Relaxed crystal structures

Ag2ZnCl4 (Pnma), relaxed in r2SCAN:
{"group": "Pnma", "cell": {"a": 13.386, "b": 7.881, "c": 6.394}, "sites": [["Ag", "4a", 0, 0, 0], ["Ag", "4c", 0.2715, 0.25, 0.9843], ["Zn", "4c", 0.0927, 0.25, 0.4103], ["Cl", "4c", 0.0923, 0.25, 0.7607], ["Cl", "4c", 0.4344, 0.25, 0.2325], ["Cl", "8d", 0.1673, 0.0214, 0.2543]]}

Ag2ZnF4 (Fd-3m), relaxed in r2SCAN:
{"group": "Fd-3m", "origin": 2, "cell": {"a": 9.47}, "sites": [["Zn", "8a", 0.125, 0.125, 0.125], ["Ag", "16d", 0.5, 0.5, 0.5], ["F", "32e", 0.2411, 0.2411, 0.2411]]}

Ag2ZnCl4 (Fd-3m), relaxed in r2SCAN:
{"group": "Fd-3m", "origin": 2, "cell": {"a": 10.874}, "sites": [["Zn", "8a", 0.125, 0.125, 0.125], ["Ag", "16d", 0.5, 0.5, 0.5], ["Cl", "32e", 0.2465, 0.2465, 0.2465]]}

Ag2ZnCl4 (Fd-3m), relaxed in LAK:
{"group": "Fd-3m", "origin": 2, "cell": {"a": 11.036}, "sites": [["Zn", "8a", 0.125, 0.125, 0.125], ["Ag", "16d", 0.5, 0.5, 0.5], ["Cl", "32e", 0.2456, 0.2456, 0.2456]]}

AgMgZnF5 (C2/c), relaxed in r2SCAN:
{"group": "C2/c", "cell": {"a": 6.559, "b": 9.327, "c": 7.294, "beta": 109.47}, "sites": [["Ag", "4e", 0, 0.1694, 0.25], ["Mg", "4b", 0, 0.5, 0], ["Zn", "4e", 0, 0.823, 0.25], ["F", "4e", 0, 0.4293, 0.25], ["F", "8f", 0.1933, 0.06, 0.9429], ["F", "8f", 0.388, 0.1927, 0.3944]]}

Ag2ZnBr4 (Fd-3m), relaxed in r2SCAN:
{"group": "Fd-3m", "origin": 2, "cell": {"a": 11.418}, "sites": [["Zn", "8a", 0.125, 0.125, 0.125], ["Ag", "16d", 0.5, 0.5, 0.5], ["Br", "32e", 0.2483, 0.2483, 0.2483]]}

Ag2ZnBr2Cl2 (F-43m), relaxed in r2SCAN:
{"group": "F-43m", "cell": {"a": 11.146}, "sites": [["Zn", "4a", 0, 0, 0], ["Zn", "4c", 0.25, 0.25, 0.25], ["Ag", "16e", 0.6312, 0.6312, 0.6312], ["Cl", "16e", 0.8805, 0.8805, 0.8805], ["Br", "16e", 0.3751, 0.3751, 0.3751]]}

Ag4Zn2Br3Cl5 (P-43m), relaxed in r2SCAN:
{"group": "P-43m", "cell": {"a": 11.08}, "sites": [["Zn", "1a", 0, 0, 0], ["Zn", "3c", 0, 0.5, 0.5], ["Zn", "4e", 0.2572, 0.2572, 0.2572], ["Ag", "4e", 0.6263, 0.6263, 0.6263], ["Ag", "12i", 0.1307, 0.1307, 0.6314], ["Cl", "4e", 0.8801, 0.8801, 0.8801], ["Cl", "12i", 0.382, 0.382, 0.8762], ["Cl", "4e", 0.376, 0.376, 0.376], ["Br", "12i", 0.8725, 0.8725, 0.376]]}

Li2Ag3Zn2AlF12 (I41/a), relaxed in r2SCAN:
{"group": "I4_1/a", "origin": 2, "cell": {"a": 12.614, "c": 12.581}, "sites": [["Ag", "16f", 0.1352, 0.0021, 0.7416], ["Ag", "8e", 0, 0.25, 0.8742], ["Al", "8c", 0, 0, 0], ["Zn", "8d", 0, 0, 0.5], ["Zn", "4a", 0, 0.25, 0.125], ["Zn", "4b", 0, 0.25, 0.625], ["Li", "16f", 0.8823, -0.0042, 0.7523], ["F", "16f", 0.9732, 0.0417, 0.8666], ["F", "16f", 0.1312, 0.961, 0.9607], ["F", "16f", 0.0474, 0.1358, 0.0363], ["F", "16f", 0.9768, 0.9447, 0.6516], ["F", "16f", 0.1473, 0.0429, 0.5407], ["F", "16f", 0.0582, 0.8519, 0.4681]]}

KAg3Zn2Cl8 (P-43m), relaxed in r2SCAN:
{"group": "P-43m", "cell": {"a": 11.07}, "sites": [["Zn", "1a", 0, 0, 0], ["Zn", "3c", 0, 0.5, 0.5], ["Zn", "4e", 0.2394, 0.2394, 0.2394], ["K", "4e", 0.6303, 0.6303, 0.6303], ["Ag", "12i", 0.1235, 0.1235, 0.6251], ["Cl", "4e", 0.8797, 0.8797, 0.8797], ["Cl", "12i", 0.3728, 0.3728, 0.8979], ["Cl", "4e", 0.3579, 0.3579, 0.3579], ["Cl", "12i", 0.8753, 0.8753, 0.3688]]}

KAg3Zn2Cl8 (P21/m), relaxed in r2SCAN:
{"group": "P2_1/m", "cell": {"a": 14.214, "b": 8.001, "c": 6.462, "beta": 91.06}, "sites": [["Ag", "2a", 0, 0, 0], ["Ag", "2d", 0.5, 0, 0.5], ["K", "2e", 0.2665, 0.25, 1.0029], ["Ag", "2e", 0.7748, 0.25, 0.5197], ["Zn", "2e", 0.0736, 0.25, 0.4162], ["Zn", "2e", 0.5993, 0.25, 0.1095], ["Cl", "2e", 0.0764, 0.25, 0.7631], ["Cl", "2e", 0.6017, 0.25, 0.765], ["Cl", "2e", 0.45, 0.25, 0.2491], ["Cl", "2e", 0.9288, 0.25, 0.2551], ["Cl", "4f", 0.1478, 0.0192, 0.2826], ["Cl", "4f", 0.6656, 0.0278, 0.28]]}

KAg3Zn2Cl8 (Pmn21), relaxed in r2SCAN:
{"group": "Pmn2_1", "cell": {"a": 8.099, "b": 14.201, "c": 6.409}, "sites": [["Ag", "4b", 0.2474, 0.7295, 0], ["K", "2a", 0, 0.0167, 1.0014], ["Ag", "2a", 0, 0.5191, 0.5294], ["Zn", "2a", 0, 0.8114, 0.4103], ["Zn", "2a", 0, 0.3532, 0.0951], ["Cl", "2a", 0, 0.8182, 0.7593], ["Cl", "2a", 0, 0.3524, 0.7449], ["Cl", "2a", 0, 0.2064, 0.2482], ["Cl", "2a", 0, 0.6646, 0.262], ["Cl", "4b", 0.2245, 0.8829, 0.2626], ["Cl", "4b", 0.2252, 0.4239, 0.245]]}
